Relaxed crystal structures

AgPdBr5 (P-1), relaxed in r2SCAN+rVV10:
{"group": "P-1", "cell": {"a": 6.914, "b": 9.959, "c": 7.091, "alpha": 95.85, "beta": 121.82, "gamma": 107.95}, "sites": [["Pd", "2i", 0.1149, 0.1953, 0.0064], ["Ag", "2i", 0.3265, 0.6156, 0.0477], ["Br", "2i", 0.2936, 0.0429, 0.2552], ["Br", "2i", 0.5123, 0.4272, 0.2673], ["Br", "2i", 0.0926, 0.6741, 0.2633], ["Br", "2i", 0.9811, 0.2673, 0.2512], ["Br", "2i", 0.7392, 0.8673, 0.2286]]}

Ag2NiBr6 (R-3), relaxed in r2SCAN+rVV10:
{"group": "R-3", "cell": {"a": 6.628, "c": 18.127}, "sites": [["Ni", "3a", 0, 0, 0], ["Ag", "6c", 0, 0, 0.3327], ["Br", "18f", 0.3084, -0.0017, 0.0823]]}

Ag2NiBr6 (R-3), no spin, relaxed in r2SCAN+rVV10:
{"group": "R-3", "cell": {"a": 6.733, "c": 16.906}, "sites": [["Ni", "3a", 0, 0, 0], ["Ag", "6c", 0, 0, 0.3038], ["Br", "18f", 0.2708, -0.0344, 0.0837]]}

AgPtBr5 (P-1), relaxed in r2SCAN+rVV10:
{"group": "P-1", "cell": {"a": 6.907, "b": 9.983, "c": 7.128, "alpha": 96.11, "beta": 120.93, "gamma": 107.46}, "sites": [["Pt", "2i", 0.1143, 0.1937, 0.0056], ["Ag", "2i", 0.3393, 0.6211, 0.0672], ["Br", "2i", 0.2849, 0.039, 0.2463], ["Br", "2i", 0.5047, 0.4183, 0.2591], ["Br", "2i", 0.0814, 0.673, 0.2543], ["Br", "2i", 0.9795, 0.2676, 0.2484], ["Br", "2i", 0.739, 0.8721, 0.2289]]}

KAgPdBr6 (R3), relaxed in r2SCAN+rVV10:
{"group": "R3", "cell": {"a": 7.071, "c": 17.018}, "sites": [["Pd", "3a", 0, 0, 0], ["Ag", "3a", 0, 0, 0.2938], ["K", "3a", 0, 0, 0.7344], ["Br", "9b", 0.226, -0.0958, 0.0846], ["Br", "9b", -0.2643, 0.044, -0.0852]]}

TlAgPdBr6 (R3), relaxed in r2SCAN+rVV10:
{"group": "R3", "cell": {"a": 7.072, "c": 17.033}, "sites": [["Pd", "3a", 0, 0, 0], ["Ag", "3a", 0, 0, 0.2921], ["Tl", "3a", 0, 0, 0.7384], ["Br", "9b", 0.2213, -0.1013, 0.0848], ["Br", "9b", -0.2637, 0.0447, -0.0856]]}

KAgPtBr6 (R3), relaxed in r2SCAN+rVV10:
{"group": "R3", "cell": {"a": 7.092, "c": 17.15}, "sites": [["Pt", "3a", 0, 0, 0], ["Ag", "3a", 0, 0, 0.2949], ["K", "3a", 0, 0, 0.7362], ["Br", "9b", 0.2266, -0.0931, 0.0838], ["Br", "9b", -0.2602, 0.0491, -0.0838]]}

KAgPdBr6 (R3), relaxed in r2SCAN:
{"group": "R3", "cell": {"a": 7.161, "c": 17.425}, "sites": [["Pd", "3a", 0, 0, 0], ["Ag", "3a", 0, 0, 0.3012], ["K", "3a", 0, 0, 0.7351], ["Br", "9b", 0.2246, -0.0933, 0.0833], ["Br", "9b", -0.263, 0.042, -0.083]]}

KAgPdBr6 (P21), relaxed in r2SCAN+rVV10:
{"group": "P2_1", "cell": {"a": 6.885, "b": 7.088, "c": 10.257, "beta": 90.66}, "sites": [["Pd", "2a", 0.7603, 0, 0.7605], ["Ag", "2a", 0.2283, 0.0694, -0.0055], ["K", "2a", 0.2191, 0.0648, 0.4988], ["Br", "2a", 0.8489, 0.01, 0.9952], ["Br", "2a", 0.6851, 0.0084, 0.5213], ["Br", "2a", 0.9517, 0.292, 0.7297], ["Br", "2a", 0.5698, 0.7031, 0.7942], ["Br", "2a", 0.4637, 0.1916, 0.804], ["Br", "2a", 0.0536, 0.8029, 0.724]]}

KAgPdBr6 (R3), relaxed in r2SCAN+rVV10:
{"group": "R3", "cell": {"a": 7.338, "c": 16.854}, "sites": [["Pd", "3a", 0, 0, 0], ["Ag", "3a", 0, 0, 0.4949], ["K", "3a", 0, 0, 0.2592], ["Br", "9b", 0.2536, -0.0514, 0.0847], ["Br", "9b", -0.2295, 0.081, -0.0858]]}
